Relaxed crystal structures

AlSiO3 (P-31m), relaxed in r2SCAN0:
{"group": "P-31m", "cell": {"a": 4.681, "c": 5.57}, "sites": [["Al", "2c", "1/3", "2/3", 0], ["Si", "2e", 0, 0, 0.2917], ["O", "6k", 0.3296, 0, 0.1864]]}

GaSiO3 (C2/c), relaxed in r2SCAN:
{"group": "C2/c", "cell": {"a": 12.738, "b": 9.159, "c": 5.323, "beta": 104.19}, "sites": [["Ga", "8f", 0.0971, 0.9005, 0.3027], ["Si", "8f", 0.3009, 0.0803, 0.2457], ["O", "8f", 0.1663, 0.057, 0.1571], ["O", "8f", 0.3291, 0.2488, 0.2836], ["O", "8f", 0.3457, 0.0104, 1.0114]]}
